Relaxed point defects in Ag2HgGeTe2Se2 (C2)

Each is one defect in a periodic cell, named by the atoms that it adds and removes. Nearby atoms may have rearranged, and its site needn't be the most stable one. Unless it was free, the lattice is the bulk crystal's, which may come from another functional.

Ag in place of one Te atom (Ag13Ge6Hg6Se12Te11, charge -1), loosely relaxed in r2SCAN+rVV10:
48
Lattice="-4.1194 9.1623 -5.5226 4.1194 9.1623 5.5226 5.2597 0 -10.9606" pbc="T T T"
Se 1.692 7.522 -14.711
Ge 0.132 9.026 -13.647
Ag 2.847 12.803 -12.75
Ag 2.551 6.313 -12.615
Ag 1.434 10.453 -11.995
Hg 5.04 2.616 -11.165
Hg 5.023 14.826 -11.001
Hg 5.215 8.928 -10.924
Te 2.912 7.502 -10.167
Te 2.771 13.451 -10.092
Ag 1.035 9.438 -9.392
Se 5.602 4.63 -9.114
Se 5.839 10.863 -9.062
Se -0.929 7.655 -8.994
Ge 3.8 5.914 -8.19
Ge 3.895 11.954 -8.216
Se 2.128 4.561 -7.285
Se 2.08 10.705 -7.342
Ag 0.13 6.264 -7.073
Ag 6.856 9.537 -7.106
Ag 0.021 12.414 -7.145
Te 4.933 7.505 -6.452
Te -1.943 10.5 -6.432
Te 4.816 13.531 -6.333
Hg 2.553 15.082 -5.621
Hg 2.74 8.818 -5.344
Hg 3.406 2.167 -4.956
Te 0.357 13.544 -4.65
Te 0.41 7.479 -4.595
Te 7.055 10.407 -4.511
Ag -1.637 9.306 -3.989
Ag 5.161 6.53 -3.87
Ag 5.275 12.5 -3.802
Se 3.193 4.767 -3.497
Se 3.209 10.772 -3.443
Ge 1.26 11.96 -2.753
Ge 1.249 18.047 -2.779
Ge 1.308 5.909 -2.691
Se -0.618 4.685 -1.98
Se 6.291 7.839 -1.953
Se -0.749 10.762 -2.02
Ag 4.139 9.38 -1.452
Te 2.114 13.618 -0.928
Te 2.198 7.486 -0.784
Te 4.65 10.602 0.928
Ag 2.696 12.507 1.482
Ag 2.466 6.17 1.657
Se 3.466 7.687 3.524

Ag in place of one Te atom (Ag13Ge6Hg6Se12Te11, charge -3), relaxed in r2SCAN+rVV10:
48
Lattice="-4.1194 9.1623 -5.5226 4.1194 9.1623 5.5226 5.2597 0 -10.9606" pbc="T T T"
Se 1.597 7.511 -14.872
Ag 2.613 6.617 -12.619
Ag 1.539 9.419 -12.074
Ag 2.14 12.083 -11.869
Hg 5.282 2.8 -10.911
Te 2.938 7.987 -10.247
Te 3.048 13.724 -9.954
Ag 0.98 9.961 -9.415
Se -0.74 7.844 -9.005
Se 5.947 10.942 -8.946
Se 5.859 4.132 -8.619
Ge 3.75 5.556 -8.491
Ge 4.038 18.17 -8.37
Ge 4.037 12.135 -8.109
Se 2.209 10.84 -7.29
Se 2.041 4.343 -7.215
Ag 6.647 9.182 -7.157
Ag 0.164 6.227 -7.116
Ag -0.068 12.295 -7.112
Te 4.871 7.17 -6.541
Te -1.918 10.375 -6.305
Te 4.945 13.718 -6.204
Hg 2.703 15.355 -5.66
Hg 3.597 2.384 -5.596
Hg 2.83 8.687 -5.487
Te 7.087 10.467 -4.771
Te 0.574 13.646 -4.757
Te 0.417 7.506 -4.588
Ag 4.954 6.358 -3.888
Ag 5.23 12.377 -3.806
Ag -1.669 9.217 -3.651
Se 3.052 4.625 -3.469
Se 3.214 10.64 -3.497
Ge 1.339 11.986 -2.876
Ge 1.346 18.134 -2.837
Ge 1.3 5.955 -2.652
Se 6.101 7.853 -2.111
Se -0.671 10.95 -2.006
Se -0.639 4.792 -1.876
Ag 3.99 9.381 -1.341
Te 2.268 13.495 -0.957
Te 2.157 7.422 -0.633
Hg -0.043 14.908 -0.384
Hg 0.069 9.183 -0.044
Te 4.879 10.704 0.854
Ag 2.395 5.83 1.645
Ag 2.856 12.434 1.614
Se 3.522 7.679 3.247

Ag in place of one Te atom (Ag13Ge6Hg6Se12Te11, charge -2, atomic moments summing to 0.7 μB), loosely relaxed in r2SCAN+rVV10:
48
Lattice="-4.1194 9.1623 -5.5226 4.1194 9.1623 5.5226 5.2597 0 -10.9606" pbc="T T T"
Se 1.594 7.488 -14.807
Ag 2.585 6.633 -12.574
Ag 2.195 12.126 -12.201
Ag 1.74 9.389 -11.991
Hg 5.168 2.758 -11.073
Te 3.088 7.729 -10.116
Te 2.967 13.625 -10.05
Ag 1.092 9.543 -9.234
Se -0.846 7.737 -9.048
Se 5.938 10.922 -9.023
Se 5.74 4.339 -8.803
Ge 3.801 5.722 -8.231
Ge 4.015 12.085 -8.199
Ge 4.07 18.125 -8.225
Se 2.047 4.474 -7.251
Se 2.139 10.901 -7.316
Ag 0.162 6.316 -7.092
Ag 6.722 9.362 -7.121
Ag -0.134 12.425 -7.099
Te 4.885 7.358 -6.424
Te -1.933 10.417 -6.333
Te 4.92 13.656 -6.293
Hg 2.615 15.172 -5.71
Hg 3.826 2.166 -5.491
Hg 2.748 8.846 -5.444
Te 0.457 13.626 -4.683
Te 0.397 7.535 -4.598
Te 7.087 10.453 -4.63
Ag 4.971 6.301 -3.862
Ag 5.271 12.46 -3.835
Ag -1.741 9.243 -3.739
Se 3.042 4.597 -3.576
Se 3.227 10.735 -3.472
Ge 1.277 11.964 -2.825
Ge 1.321 18.133 -2.838
Ge 1.317 5.93 -2.719
Se 6.108 7.79 -2.079
Se -0.738 10.833 -1.96
Se -0.646 4.796 -1.941
Ag 4.077 9.432 -1.375
Te 2.252 13.536 -0.979
Te 2.244 7.422 -0.751
Hg -0.076 14.881 -0.3
Hg 0.139 9.07 -0.041
Te 4.92 10.72 0.855
Ag 2.848 12.476 1.527
Ag 2.376 6.032 1.651
Se 3.507 7.72 3.353

Ag in place of one Hg atom (Ag13Ge6Hg5Se12Te12, charge -1), relaxed in r2SCAN+rVV10:
48
Lattice="-4.1194 9.1623 -5.5226 4.1194 9.1623 5.5226 5.2597 0 -10.9606" pbc="T T T"
Se 1.729 7.68 -14.533
Ag 2.766 6.376 -12.556
Ag 2.726 12.539 -12.557
Te 0.791 10.5 -11.944
Te 2.986 7.44 -10.037
Te 2.989 13.563 -10.037
Ag 1.051 9.462 -9.434
Se 5.821 4.595 -9.063
Se -0.897 7.672 -9.083
Se 5.862 10.739 -9.041
Ge 3.926 18.048 -8.258
Ge 3.978 5.806 -8.221
Ge 3.962 11.92 -8.225
Se 2.056 4.643 -7.406
Se 2.062 10.734 -7.422
Ag 0.1 6.419 -7.056
Ag 0.083 12.48 -7.075
Ag 6.878 9.493 -7.012
Te -1.869 10.529 -6.455
Te 4.933 7.475 -6.42
Te 4.917 13.552 -6.397
Hg 2.637 2.659 -5.485
Hg 2.636 8.752 -5.481
Hg 2.63 14.876 -5.486
Te 0.346 13.554 -4.567
Te 0.337 7.475 -4.547
Te 7.146 10.528 -4.524
Ag -1.61 9.501 -3.965
Ag 5.16 6.417 -3.912
Ag 5.212 12.486 -3.888
Se 3.216 4.635 -3.555
Se 3.214 10.744 -3.558
Ge 1.294 5.806 -2.748
Ge 1.312 11.921 -2.749
Ge 1.348 18.047 -2.715
Se -0.55 4.598 -1.904
Se 6.169 7.676 -1.892
Se -0.586 10.737 -1.933
Ag 4.213 9.462 -1.549
Te 2.289 7.439 -0.932
Te 2.281 13.561 -0.932
Ag 0.01 2.683 -0.009
Hg 0.007 8.751 -0.004
Hg 0.007 14.913 -0.002
Te 4.482 10.493 0.966
Ag 2.49 6.383 1.591
Ag 2.561 12.534 1.588
Se 3.548 7.678 3.563

Hg in place of one Se atom (Ag12Ge6Hg7Se11Te12, charge +2), relaxed in r2SCAN+rVV10:
48
Lattice="-4.1194 9.1623 -5.5226 4.1194 9.1623 5.5226 5.2597 0 -10.9606" pbc="T T T"
Se 1.707 7.727 -14.548
Ag 2.572 6.47 -12.487
Ag 3.022 12.257 -12.306
Te 0.727 10.689 -12.035
Hg 5.211 14.924 -10.876
Hg 5.203 8.858 -10.821
Te 2.883 7.556 -10.032
Te 2.909 13.618 -9.988
Ag 1.007 9.66 -9.544
Se -0.864 7.782 -9.104
Hg 6.023 4.441 -9.037
Se 5.849 10.836 -9.038
Ge 3.819 5.916 -8.225
Ge 3.934 11.962 -8.194
Ge 3.925 18.09 -8.249
Se 1.985 4.677 -7.389
Se 2.114 10.625 -7.43
Ag 0.155 12.327 -7.296
Ag -0.043 6.339 -7.167
Ag 6.837 9.427 -7.115
Te -1.853 10.543 -6.467
Te 4.889 7.505 -6.447
Te 4.906 13.559 -6.351
Hg 2.657 14.971 -5.452
Hg 2.592 2.783 -5.397
Hg 2.662 8.797 -5.29
Te 0.425 13.365 -4.724
Te 0.383 7.332 -4.621
Te 7.04 10.507 -4.586
Ag -1.503 9.3 -4.088
Ag 5.153 6.53 -3.935
Ag 5.18 12.493 -3.838
Se 3.224 4.72 -3.507
Se 3.277 10.702 -3.438
Ge 1.322 18.079 -2.766
Ge 1.286 5.818 -2.667
Ge 1.354 11.912 -2.724
Se -0.489 10.565 -2.071
Se -0.673 4.712 -1.865
Se 6.175 7.718 -1.892
Ag 4.085 9.275 -1.44
Te 2.201 13.579 -0.892
Te 2.159 7.376 -0.727
Hg -0.151 2.536 -0.31
Te 4.465 10.539 0.952
Ag 2.975 6.237 1.607
Ag 2.621 12.539 1.62
Se 3.568 7.701 3.602

Hg in place of one Se atom (Ag12Ge6Hg7Se11Te12, charge -2), loosely relaxed in r2SCAN+rVV10:
48
Lattice="-4.1194 9.1623 -5.5226 4.1194 9.1623 5.5226 5.2597 0 -10.9606" pbc="T T T"
Se 1.568 7.635 -14.394
Ag 2.807 6.101 -12.623
Ag 2.951 11.375 -12.35
Te 0.433 10.558 -11.853
Hg 5.313 8.86 -10.661
Te 3.052 13.494 -10.541
Te 3.001 7.421 -10.185
Ag 1.12 9.331 -9.464
Se -0.947 7.619 -9.17
Se 5.869 10.85 -8.962
Ge 3.849 12.058 -8.342
Ge 3.999 5.91 -8.179
Hg 6.41 4.681 -8.055
Se 1.848 4.875 -7.566
Se 1.979 10.801 -7.513
Ag -0.218 12.291 -7.322
Ag 0.07 6.701 -6.963
Ag 6.587 9.473 -6.865
Te -1.566 10.084 -6.468
Te 4.878 13.492 -6.381
Te 4.474 7.756 -6.301
Hg 2.323 3.093 -5.626
Hg 2.668 14.955 -5.596
Hg 2.079 8.914 -5.462
Te 0.479 13.365 -4.807
Te 7.528 10.67 -4.607
Te -0.002 7.419 -4.329
Ag 5.392 6.278 -4.2
Ag 5.407 12.276 -3.898
Ag -2.215 9.754 -3.803
Se 3.196 4.784 -3.59
Se 3.266 10.75 -3.572
Ge 1.309 18.071 -2.856
Ge 1.424 11.999 -2.769
Ge 1.238 5.811 -2.691
Ge 7.877 8.927 -2.74
Se -0.162 10.332 -2.187
Se 6.017 7.617 -2.051
Se -0.443 4.393 -1.824
Ag 4.022 9.323 -1.551
Te 2.282 13.706 -0.962
Te 2.192 7.332 -0.753
Hg 0.015 15.127 -0.122
Hg 0.896 3.165 0.527
Te 4.436 10.555 0.874
Ag 2.524 12.646 1.544
Ag 3.094 6.241 1.581
Se 3.444 7.843 3.519

Hg in place of one Se atom (Ag12Ge6Hg7Se11Te12, charge +1, atomic moments summing to 0.7 μB), relaxed in r2SCAN+rVV10:
48
Lattice="-4.1194 9.1623 -5.5226 4.1194 9.1623 5.5226 5.2597 0 -10.9606" pbc="T T T"
Se 1.689 7.744 -14.547
Ag 2.58 6.508 -12.482
Ag 3.047 12.227 -12.238
Te 0.695 10.718 -12.02
Hg 5.173 14.932 -10.893
Hg 5.171 8.787 -10.792
Te 2.862 7.513 -9.993
Te 2.892 13.63 -9.953
Ag 0.99 9.649 -9.548
Hg 6.151 4.279 -9.071
Se -0.884 7.76 -9.141
Se 5.858 10.824 -9.068
Ge 3.902 5.781 -8.261
Ge 3.948 11.946 -8.205
Ge 3.919 18.125 -8.247
Se 1.912 4.736 -7.391
Se 2.138 10.612 -7.439
Ag 0.175 12.323 -7.321
Ag -0.059 6.461 -7.103
Ag 6.793 9.447 -7.093
Te -1.827 10.501 -6.509
Te 4.884 7.473 -6.442
Te 4.953 13.54 -6.377
Hg 2.507 2.847 -5.506
Hg 2.695 14.927 -5.485
Hg 2.692 8.768 -5.284
Te 0.461 13.355 -4.733
Te 7.065 10.554 -4.584
Te 0.366 7.405 -4.549
Ag -1.562 9.381 -4.053
Ag 5.116 6.568 -3.901
Ag 5.171 12.514 -3.842
Se 3.21 4.71 -3.52
Se 3.286 10.713 -3.428
Ge 1.314 18.058 -2.796
Ge 1.281 5.813 -2.674
Ge 1.366 11.921 -2.71
Se -0.455 10.558 -2.03
Se -0.672 4.706 -1.864
Se 6.185 7.733 -1.871
Ag 4.059 9.263 -1.436
Te 2.191 13.627 -0.896
Te 2.155 7.354 -0.726
Hg -0.096 2.531 -0.306
Te 4.449 10.543 0.948
Ag 3.002 6.222 1.6
Ag 2.614 12.565 1.602
Se 3.537 7.717 3.586

Hg in place of one Te atom (Ag12Ge6Hg7Se12Te11, charge +2), loosely relaxed in r2SCAN+rVV10:
48
Lattice="-4.1194 9.1623 -5.5226 4.1194 9.1623 5.5226 5.2597 0 -10.9606" pbc="T T T"
Se 1.814 7.809 -14.558
Ag 2.685 6.231 -12.769
Ag 2.7 12.439 -12.507
Hg 0.587 10.583 -11.734
Hg 5.186 2.663 -10.981
Hg 5.263 8.923 -10.845
Hg 5.24 14.926 -10.762
Te 3.035 7.339 -10.235
Te 2.933 13.547 -10.048
Ag 1.318 9.222 -9.254
Se -0.843 7.776 -9.098
Se 5.887 10.897 -9.072
Se 5.72 4.521 -8.916
Ge 3.955 18.059 -8.298
Ge 3.867 5.858 -8.203
Ge 3.967 11.989 -8.175
Se 2.015 4.56 -7.471
Ag 6.905 9.239 -7.403
Se 2.101 10.759 -7.392
Ag 0.095 6.345 -7.156
Ag 0.154 12.465 -7.065
Te -1.859 10.595 -6.47
Te 4.85 7.523 -6.448
Te 4.887 13.591 -6.336
Hg 2.668 8.894 -5.297
Hg 2.643 14.893 -5.315
Hg 2.408 3.063 -5.188
Te 7.1 10.286 -4.736
Te 0.388 7.416 -4.63
Te 0.347 13.536 -4.559
Ag 5.213 6.465 -3.989
Ag -1.385 9.465 -4.032
Ag 5.402 12.296 -3.975
Se 3.26 4.78 -3.401
Se 3.232 10.801 -3.444
Ge 1.252 5.898 -2.669
Ge 1.289 11.981 -2.674
Ge 1.345 18.08 -2.734
Se -0.581 4.557 -1.998
Se 6.314 7.557 -1.948
Se -0.625 10.735 -1.931
Ag 4.193 9.073 -1.763
Te 2.221 13.663 -0.878
Te 2.194 7.409 -0.769
Te 4.578 10.319 0.736
Ag 2.87 12.361 1.432
Ag 2.473 6.196 1.707
Se 3.636 7.619 3.562

Hg in place of one Te atom (Ag12Ge6Hg7Se12Te11, charge -2), relaxed in r2SCAN+rVV10:
48
Lattice="-4.1194 9.1623 -5.5226 4.1194 9.1623 5.5226 5.2597 0 -10.9606" pbc="T T T"
Se 1.662 7.576 -14.716
Ge -0.009 9.026 -13.677
Ag 2.606 6.595 -12.526
Ag 2.805 12.563 -12.453
Hg 1.81 9.938 -11.797
Hg 5.224 8.923 -10.929
Te 2.947 7.59 -9.999
Te 2.898 13.616 -9.987
Se -0.931 7.655 -9.055
Ag 0.863 9.551 -9.141
Se 5.847 10.867 -9.07
Se 5.735 4.401 -8.952
Ge 3.835 5.74 -8.24
Ge 3.949 12.007 -8.192
Se 2.086 4.479 -7.291
Se 2.117 10.799 -7.279
Ag 6.739 9.399 -7.155
Ag 0.152 6.259 -7.11
Ag 0.012 12.496 -7.136
Te -1.901 10.47 -6.473
Te 4.943 7.345 -6.441
Te 4.888 13.635 -6.355
Hg 2.554 15.081 -5.744
Hg 2.772 8.726 -5.394
Hg 3.48 2.206 -5.295
Te 0.415 13.615 -4.651
Te 0.388 7.497 -4.613
Te 7.085 10.413 -4.63
Ag 4.904 6.387 -3.868
Ag -1.666 9.352 -3.936
Ag 5.309 12.503 -3.887
Se 3.018 4.631 -3.551
Se 3.31 10.744 -3.553
Ge 1.377 11.952 -2.853
Ge 1.245 18.038 -2.81
Ge 1.267 5.926 -2.684
Se 6.158 7.769 -2.078
Se -0.57 10.777 -2.045
Se -0.676 4.77 -1.912
Ag 4.13 9.394 -1.493
Te 2.255 13.52 -0.944
Te 2.197 7.484 -0.785
Hg -0.097 2.647 -0.16
Hg -0.053 14.834 -0.096
Te 4.6 10.551 0.915
Ag 2.376 6.169 1.649
Ag 2.718 12.483 1.59
Se 3.486 7.639 3.511

Hg in place of one Te atom (Ag12Ge6Hg7Se12Te11, charge +1, atomic moments summing to 0.7 μB), relaxed in r2SCAN+rVV10:
48
Lattice="-4.1194 9.1623 -5.5226 4.1194 9.1623 5.5226 5.2597 0 -10.9606" pbc="T T T"
Se 1.79 7.743 -14.608
Ag 2.675 6.227 -12.77
Ag 2.737 12.444 -12.512
Hg 0.645 10.626 -11.569
Hg 5.157 2.599 -11.002
Hg 5.248 8.912 -10.863
Hg 5.244 14.914 -10.81
Te 3.03 7.322 -10.231
Te 2.938 13.55 -10.05
Ag 1.324 9.173 -9.175
Se -0.855 7.743 -9.125
Se 5.88 10.863 -9.075
Se 5.728 4.488 -8.936
Ge 3.893 5.833 -8.205
Ge 3.968 11.98 -8.198
Ge 4.052 18.124 -8.167
Se 2.024 4.579 -7.443
Se 2.116 10.758 -7.362
Ag 6.938 9.358 -7.284
Ag 0.077 6.354 -7.158
Ag 0.157 12.463 -7.066
Te 4.896 7.53 -6.492
Te -1.861 10.579 -6.492
Te 4.876 13.575 -6.349
Hg 2.582 14.951 -5.503
Hg 2.701 8.832 -5.313
Hg 2.463 3.027 -5.19
Te 0.4 7.414 -4.622
Te 7.08 10.304 -4.644
Te 0.362 13.55 -4.568
Ag -1.459 9.428 -4.055
Ag 5.2 6.489 -4.017
Ag 5.379 12.347 -3.955
Se 3.229 10.79 -3.482
Se 3.274 4.785 -3.4
Ge 1.349 18.061 -2.758
Ge 1.268 5.888 -2.675
Ge 1.29 11.958 -2.711
Se -0.568 4.56 -1.982
Se 6.274 7.624 -1.982
Se -0.627 10.706 -1.974
Ag 4.145 9.14 -1.718
Te 2.223 13.623 -0.911
Te 2.193 7.403 -0.764
Te 4.563 10.355 0.768
Ag 2.819 12.395 1.452
Ag 2.463 6.189 1.713
Se 3.618 7.643 3.547

Hg in place of one Te atom (Ag12Ge6Hg7Se12Te11, charge -1, atomic moments summing to 0.6 μB), relaxed in r2SCAN+rVV10:
48
Lattice="-4.1194 9.1623 -5.5226 4.1194 9.1623 5.5226 5.2597 0 -10.9606" pbc="T T T"
Se 1.72 7.502 -14.765
Ge 0.066 8.948 -13.817
Ag 2.572 6.482 -12.559
Ag 2.808 12.643 -12.558
Hg 1.402 10.18 -11.863
Hg 5.12 2.675 -11.138
Hg 5.124 14.773 -11.108
Hg 5.225 8.943 -10.959
Te 2.933 7.595 -10.096
Te 2.858 13.565 -10.015
Ag 0.983 9.457 -9.149
Se 5.875 10.885 -9.099
Se 5.689 4.489 -9.022
Se -0.928 7.64 -9.023
Ge 3.818 5.811 -8.23
Ge 3.955 11.988 -8.215
Se 2.135 4.48 -7.284
Se 2.13 10.79 -7.27
Ag 6.734 9.431 -7.177
Ag 0.196 6.254 -7.111
Ag -0.01 12.443 -7.143
Te -1.926 10.478 -6.452
Te 4.953 7.385 -6.445
Te 4.908 13.571 -6.345
Hg 2.603 15.033 -5.671
Hg 2.79 8.771 -5.382
Hg 3.325 2.153 -4.874
Te 0.403 13.561 -4.662
Te 0.423 7.486 -4.626
Te 7.08 10.404 -4.629
Ag -1.616 9.311 -3.985
Ag 5.086 6.503 -3.821
Ag 5.315 12.477 -3.841
Se 3.146 4.74 -3.527
Se 3.279 10.737 -3.498
Ge 1.331 11.931 -2.812
Ge 1.244 18.013 -2.776
Ge 1.29 5.925 -2.701
Se -0.646 4.746 -1.956
Se 6.266 7.826 -1.961
Se -0.661 10.762 -2.048
Ag 4.112 9.354 -1.473
Te 2.218 13.563 -0.974
Te 2.203 7.46 -0.769
Te 4.604 10.552 0.929
Ag 2.728 12.543 1.515
Ag 2.455 6.125 1.66
Se 3.46 7.654 3.518

Hg in place of one Ag atom (Ag11Ge6Hg7Se12Te12, charge +1), loosely relaxed in r2SCAN+rVV10:
48
Lattice="-4.1194 9.1623 -5.5226 4.1194 9.1623 5.5226 5.2597 0 -10.9606" pbc="T T T"
Se 1.723 7.659 -14.555
Ag 2.716 6.419 -12.518
Ag 2.731 12.534 -12.541
Te 0.807 10.522 -11.937
Hg 5.193 2.718 -10.934
Hg 5.279 8.665 -10.866
Te 2.949 7.441 -10.003
Te 2.966 13.567 -10.024
Ag 1.036 9.483 -9.428
Se -0.909 7.692 -9.101
Se 5.837 10.738 -9.063
Se 5.852 4.645 -9.031
Ge 3.936 5.798 -8.207
Ge 3.943 11.914 -8.228
Ge 3.947 18.053 -8.217
Se 2.043 4.61 -7.396
Se 2.041 10.736 -7.411
Ag 0.037 6.343 -7.144
Ag 6.815 9.474 -7.041
Ag 0.159 12.567 -7.044
Te -1.889 10.586 -6.499
Te 4.938 7.426 -6.409
Te 4.918 13.552 -6.417
Hg 2.63 2.649 -5.484
Hg 2.685 8.793 -5.496
Hg 2.633 14.851 -5.499
Te 0.415 7.37 -4.629
Te 7.078 10.497 -4.52
Te 0.336 13.587 -4.534
Hg -1.51 9.438 -3.994
Ag 5.146 6.414 -3.88
Ag 5.173 12.533 -3.9
Se 3.224 10.736 -3.562
Se 3.21 4.621 -3.534
Ge 1.329 11.924 -2.773
Ge 1.3 17.997 -2.757
Ge 1.329 5.807 -2.699
Se -0.597 4.655 -1.928
Se 6.184 7.687 -1.887
Se -0.574 10.722 -1.905
Ag 4.259 9.49 -1.552
Te 2.305 7.482 -0.938
Te 2.274 13.517 -0.918
Hg -0.032 14.828 -0.071
Te 4.465 10.504 0.975
Ag 2.517 6.449 1.581
Ag 2.55 12.507 1.604
Se 3.522 7.691 3.612

Hg in place of one Ge atom (Ag12Ge5Hg7Se12Te12, charge -2), loosely relaxed in r2SCAN+rVV10:
48
Lattice="-4.1194 9.1623 -5.5226 4.1194 9.1623 5.5226 5.2597 0 -10.9606" pbc="T T T"
Se 1.663 7.717 -14.633
Ag 2.748 6.449 -12.669
Ag 2.79 12.47 -12.478
Te 0.662 10.646 -11.923
Hg 5.243 8.654 -10.976
Hg 5.091 14.837 -10.998
Te 2.931 7.472 -10.167
Te 2.883 13.516 -9.961
Ag 1.121 9.488 -9.494
Se 6.182 4.561 -9.056
Se -0.872 7.7 -9.081
Se 5.842 10.695 -9.054
Hg 3.942 5.602 -8.217
Ge 3.944 11.86 -8.22
Ge 3.946 18.11 -8.223
Se 1.704 4.555 -7.383
Se 2.042 10.698 -7.389
Ag 0.127 12.55 -7.088
Ag -0.014 6.489 -6.985
Ag 6.768 9.478 -6.956
Te -1.735 10.431 -6.494
Te 5.005 13.516 -6.478
Te 4.959 7.468 -6.269
Hg 2.354 2.697 -5.648
Hg 2.646 8.658 -5.471
Hg 2.798 14.836 -5.441
Te 0.446 13.617 -4.591
Te 0.312 7.472 -4.485
Te 7.232 10.639 -4.529
Ag 5.114 12.461 -3.964
Ag -1.632 9.497 -3.916
Ag 5.135 6.445 -3.766
Se 3.181 4.594 -3.592
Se 3.166 10.721 -3.563
Ge 1.315 5.783 -2.742
Ge 1.314 11.952 -2.74
Ge 1.315 17.991 -2.742
Se -0.553 4.601 -1.887
Se -0.539 10.717 -1.925
Se 6.231 7.717 -1.81
Ag 4.275 9.504 -1.579
Te 2.321 7.478 -1.006
Te 2.182 13.609 -0.883
Hg 0.278 2.704 0.169
Te 4.361 10.425 1.008
Ag 2.632 6.498 1.494
Ag 2.507 12.54 1.619
Se 3.504 7.695 3.596

Hg in place of one Ge atom (Ag12Ge5Hg7Se12Te12, charge -1, atomic moments summing to 0.7 μB), loosely relaxed in r2SCAN+rVV10:
48
Lattice="-4.1194 9.1623 -5.5226 4.1194 9.1623 5.5226 5.2597 0 -10.9606" pbc="T T T"
Se 1.682 7.727 -14.639
Ag 2.738 6.368 -12.725
Ag 2.763 12.461 -12.503
Te 0.675 10.615 -11.943
Hg 5.124 14.874 -11.001
Te 2.917 7.504 -10.259
Te 2.913 13.517 -9.989
Ag 1.105 9.484 -9.504
Se -0.882 7.716 -9.063
Se 6.149 4.607 -9.036
Se 5.818 10.645 -9.034
Hg 3.944 5.763 -8.22
Ge 3.944 11.867 -8.22
Ge 3.945 18.07 -8.221
Se 1.741 4.603 -7.408
Se 2.07 10.645 -7.407
Ag 0.183 12.477 -7.159
Ag -0.068 6.439 -6.989
Ag 6.787 9.478 -6.941
Te -1.761 10.47 -6.481
Te 4.975 13.52 -6.453
Te 4.973 7.504 -6.182
Hg 2.381 2.733 -5.671
Hg 2.639 8.664 -5.389
Hg 2.765 14.876 -5.437
Te 0.437 13.571 -4.637
Te 0.303 7.462 -4.493
Te 7.214 10.612 -4.503
Ag -1.611 9.509 -3.927
Ag 5.129 12.459 -3.943
Ag 5.15 6.365 -3.718
Se 3.18 4.59 -3.59
Se 3.172 10.736 -3.553
Ge 1.314 5.788 -2.741
Ge 1.314 11.964 -2.742
Ge 1.315 18.03 -2.741
Se -0.551 4.592 -1.889
Se -0.544 10.735 -1.931
Se 6.209 7.726 -1.804
Ag 4.25 9.514 -1.561
Te 2.329 7.467 -0.997
Te 2.19 13.563 -0.842
Hg -0.008 8.664 -0.094
Hg 0.247 2.734 0.191
Te 4.389 10.467 0.997
Ag 2.689 6.451 1.501
Ag 2.45 12.475 1.682
Se 3.514 7.712 3.581

Ge in place of one Se atom (Ag12Ge7Hg6Se11Te12, charge -2), relaxed in r2SCAN+rVV10:
48
Lattice="-4.1194 9.1623 -5.5226 4.1194 9.1623 5.5226 5.2597 0 -10.9606" pbc="T T T"
Se 1.706 7.635 -14.505
Ag 2.477 12.159 -12.736
Ag 2.819 6.25 -12.602
Te 0.64 10.34 -11.796
Hg 5.532 2.895 -10.25
Te 3.006 13.391 -10.302
Te 3.051 7.368 -10.071
Ag 1.24 9.295 -9.287
Se -0.918 7.69 -9.112
Se 5.819 10.753 -9.008
Ge 6.218 4.858 -8.795
Ge 4.034 5.716 -8.188
Ge 3.91 11.991 -8.236
Ge 3.888 17.972 -8.227
Se 1.965 4.695 -7.416
Se 1.976 10.855 -7.403
Ag -0.034 6.41 -7.08
Ag -0.025 12.597 -7.057
Ag 6.744 9.375 -7.036
Te 4.726 7.54 -6.359
Te -1.886 10.546 -6.442
Te 4.9 13.565 -6.367
Hg 2.507 2.735 -5.582
Hg 2.445 8.861 -5.49
Hg 2.615 14.86 -5.459
Te 0.225 7.435 -4.562
Te 7.225 10.461 -4.563
Te 0.297 13.635 -4.541
Ag 5.356 6.23 -4.029
Ag -1.657 9.495 -3.938
Ag 5.34 12.417 -3.889
Se 3.207 4.636 -3.628
Se 3.172 10.83 -3.612
Ge 1.314 5.825 -2.794
Ge 1.263 11.958 -2.747
Ge 1.347 18.088 -2.736
Se 6.105 7.598 -1.958
Se -0.436 4.565 -1.859
Se -0.536 10.647 -1.911
Ag 4.344 9.591 -1.672
Te 2.384 7.543 -1.113
Te 2.251 13.53 -0.883
Hg -0.028 14.946 -0.04
Hg 0.099 8.688 0.058
Te 4.412 10.472 0.931
Ag 2.505 6.669 1.436
Ag 2.538 12.537 1.682
Se 3.56 7.725 3.542

Ge in place of one Se atom (Ag12Ge7Hg6Se11Te12, charge -1, atomic moments summing to 0.6 μB), loosely relaxed in r2SCAN+rVV10:
48
Lattice="-4.1194 9.1623 -5.5226 4.1194 9.1623 5.5226 5.2597 0 -10.9606" pbc="T T T"
Se 1.689 7.681 -14.459
Ag 2.804 6.296 -12.562
Ag 2.83 12.252 -12.509
Te 0.654 10.574 -11.933
Hg 5.252 14.96 -10.931
Hg 5.274 8.721 -10.836
Hg 5.447 2.894 -10.449
Te 2.992 13.529 -10.086
Te 2.987 7.372 -10.038
Ag 1.133 9.424 -9.503
Se -0.899 7.712 -9.113
Se 5.857 10.797 -9.065
Ge 6.124 4.652 -8.783
Ge 4 5.722 -8.203
Ge 3.945 11.949 -8.216
Ge 3.874 18.053 -8.226
Se 2.037 10.745 -7.472
Se 1.942 4.696 -7.449
Ag 0.04 12.464 -7.215
Ag 0.079 6.516 -7.054
Ag 6.735 9.367 -7.118
Te -1.891 10.538 -6.484
Te 4.757 7.514 -6.389
Te 4.916 13.55 -6.385
Hg 2.466 2.8 -5.542
Hg 2.651 14.911 -5.469
Hg 2.491 8.827 -5.449
Te 0.384 13.476 -4.666
Te 7.163 10.434 -4.625
Te 0.244 7.473 -4.508
Ag 5.272 6.404 -3.957
Ag -1.729 9.516 -3.985
Ag 5.318 12.402 -3.917
Se 3.198 4.704 -3.615
Se 3.233 10.757 -3.557
Ge 1.329 11.935 -2.756
Ge 1.332 18.077 -2.76
Ge 1.275 5.817 -2.75
Se -0.471 10.595 -1.97
Se -0.526 4.542 -1.924
Se 6.121 7.675 -1.882
Ag 4.101 9.401 -1.557
Te 2.25 13.636 -0.977
Te 2.27 7.38 -0.867
Te 4.41 10.497 0.932
Ag 2.55 12.605 1.521
Ag 2.691 6.312 1.623
Se 3.56 7.721 3.58
